Relaxed surfaces of ZrTiC (C2/m)

Miller indices refer to the conventional cell with roughly a = 10.4 Å, b = 3.2 Å, c = 5.6 Å, beta = 101.0°. A slab's termination, or an adsorbate's site, needn't be the most stable one. Unless it was free, the lattice is the bulk crystal's, which may come from another functional.

A (100) slab (4 C, 4 Ti and 4 Zr atoms), relaxed in RPBE:
12
Lattice="3.2418 0 0 0 5.5915 0 0 0 22.7006" pbc="T T F"
Zr 0 1.735 7.507
Ti 1.621 4.52 7.691
C 0 5.412 8.723
C 1.621 2.71 8.781
Ti 0 3.611 9.91
Zr 1.621 0.778 10.057
Zr 1.621 2.779 12.644
Ti 0 5.538 12.79
C 1.621 0.847 13.919
C 0 3.737 13.977
Ti 1.621 4.629 15.01
Zr 0 1.822 15.194

A (100) slab with H added as an adsorbate (8 C, 1 H, 8 Ti and 8 Zr atoms), relaxed in RPBE with the first 12 atoms held:
25
Lattice="3.2418 5.5915 0 -3.2418 5.5915 0 0 0 22.7006" pbc="T T F"
Zr 0 1.735 6.257
Zr 0 7.327 6.257
Ti -1.621 4.52 6.441
Ti 1.621 4.52 6.441
C 0 5.412 7.473
C -1.621 8.301 7.531
C 1.621 8.301 7.531
C 0 11.003 7.473
Ti 0 3.611 8.66
Ti 0 9.203 8.66
Zr -1.621 6.37 8.807
Zr 1.621 6.37 8.807
Zr -1.621 8.367 11.401
Zr 1.621 8.379 11.39
Ti -0.011 5.557 11.554
Ti 0.01 11.148 11.553
C 0.003 3.753 12.722
C -1.622 6.438 12.682
C 1.62 6.453 12.678
C -0.004 9.344 12.722
Ti -1.621 4.613 13.775
Ti 1.621 4.641 13.753
Zr -0.012 1.853 13.949
Zr 0.011 7.444 13.949
H -1.622 2.919 14.914

A (100) slab with H added as an adsorbate (8 C, 1 H, 8 Ti and 8 Zr atoms), relaxed in RPBE with the first 12 atoms held:
25
Lattice="3.2418 5.5915 0 -3.2418 5.5915 0 0 0 22.7006" pbc="T T F"
Zr 0 1.735 6.257
Zr 0 7.327 6.257
Ti -1.621 4.52 6.441
Ti 1.621 4.52 6.441
C 0 5.412 7.473
C -1.621 8.301 7.531
C 1.621 8.301 7.531
C 0 11.003 7.473
Ti 0 3.611 8.66
Ti 0 9.203 8.66
Zr -1.621 6.37 8.807
Zr 1.621 6.37 8.807
Zr -1.605 2.779 11.4
Zr 1.607 2.779 11.4
Ti 0.001 11.126 11.526
Ti 0.001 5.516 11.555
C -1.617 6.434 12.664
C 1.618 6.434 12.665
C 0.001 9.307 12.696
C 0.001 3.749 12.753
Ti -1.675 4.634 13.773
Ti 1.676 4.633 13.773
Zr 0.001 1.784 13.949
Zr 0.001 7.41 13.927
H 0.001 10.998 14.832

A (100) slab with N added as an adsorbate (8 C, 1 N, 8 Ti and 8 Zr atoms), relaxed in RPBE with the first 12 atoms held:
25
Lattice="3.2418 5.5915 0 -3.2418 5.5915 0 0 0 22.7006" pbc="T T F"
Zr 0 1.735 6.257
Zr 0 7.327 6.257
Ti -1.621 4.52 6.441
Ti 1.621 4.52 6.441
C 0 5.412 7.473
C -1.621 8.301 7.531
C 1.621 8.301 7.531
C 0 11.003 7.473
Ti 0 3.611 8.66
Ti 0 9.203 8.66
Zr -1.621 6.37 8.807
Zr 1.621 6.37 8.807
Zr -1.621 2.806 11.349
Zr -1.621 8.363 11.402
Ti -3.207 5.583 11.581
Ti -0.035 5.583 11.581
C 0.002 3.766 12.695
C -1.621 6.458 12.734
C 1.621 6.47 12.679
C -0.002 9.358 12.695
Ti 1.621 4.644 13.738
Ti -1.621 4.52 13.89
Zr -0.06 1.935 14.051
Zr 0.06 7.526 14.051
N -1.621 2.96 15.031

A (100) slab with N added as an adsorbate (8 C, 1 N, 8 Ti and 8 Zr atoms), relaxed in RPBE with the first 12 atoms held:
25
Lattice="3.2418 5.5915 0 -3.2418 5.5915 0 0 0 22.7006" pbc="T T F"
Zr 0 1.735 6.257
Zr 0 7.327 6.257
Ti -1.621 4.52 6.441
Ti 1.621 4.52 6.441
C 0 5.412 7.473
C -1.621 8.301 7.531
C 1.621 8.301 7.531
C 0 11.003 7.473
Ti 0 3.611 8.66
Ti 0 9.203 8.66
Zr -1.621 6.37 8.807
Zr 1.621 6.37 8.807
Zr -1.587 8.365 11.393
Zr 1.587 8.365 11.393
Ti 0 5.514 11.456
Ti 0 11.061 11.572
C 0 3.703 12.645
C -1.62 6.414 12.642
C 1.62 6.414 12.642
C 0 9.318 12.779
Zr 0 1.812 13.892
Ti -1.462 4.644 13.86
Ti 1.462 4.644 13.86
Zr 0 7.295 14.027
N 0 5.366 14.94

A (100) slab with N added as an adsorbate (8 C, 1 N, 8 Ti and 8 Zr atoms), relaxed in RPBE with the first 12 atoms held:
25
Lattice="3.2418 5.5915 0 -3.2418 5.5915 0 0 0 22.7006" pbc="T T F"
Zr 0 1.735 6.257
Zr 0 7.327 6.257
Ti -1.621 4.52 6.441
Ti 1.621 4.52 6.441
C 0 5.412 7.473
C -1.621 8.301 7.531
C 1.621 8.301 7.531
C 0 11.003 7.473
Ti 0 3.611 8.66
Ti 0 9.203 8.66
Zr -1.621 6.37 8.807
Zr 1.621 6.37 8.807
Zr -1.617 2.808 11.379
Zr -1.617 8.369 11.445
Ti -0.032 5.495 11.513
Ti 0.036 11.088 11.514
C 1.623 6.415 12.415
C -1.618 6.403 12.66
C -0.021 3.735 12.759
C 0.027 9.326 12.76
Ti -1.618 4.614 13.747
Ti 1.624 4.715 13.833
Zr -0.06 1.739 13.992
Zr 0.065 7.331 13.99
N 1.625 6.285 14.978

A (100) slab (6 C, 6 Ti and 6 Zr atoms), relaxed in r2SCAN:
18
Lattice="3.2204 0 0 0 5.5554 0 0 0 27.7519" pbc="T T F"
Zr 0 1.722 7.494
Ti 1.61 4.498 7.687
C 0 5.375 8.709
C 1.61 2.701 8.763
Ti 0 3.591 9.887
Zr 1.61 0.778 10.04
Zr 1.61 2.772 12.611
Ti 0 5.484 12.754
C 1.61 0.825 13.821
C 0 3.723 13.931
Ti 1.61 4.62 14.998
Zr 0 1.777 15.141
Zr 0 3.77 17.712
Ti 1.61 0.957 17.865
C 0 1.847 18.989
C 1.61 4.729 19.042
Ti 0 0.05 20.065
Zr 1.61 2.826 20.258
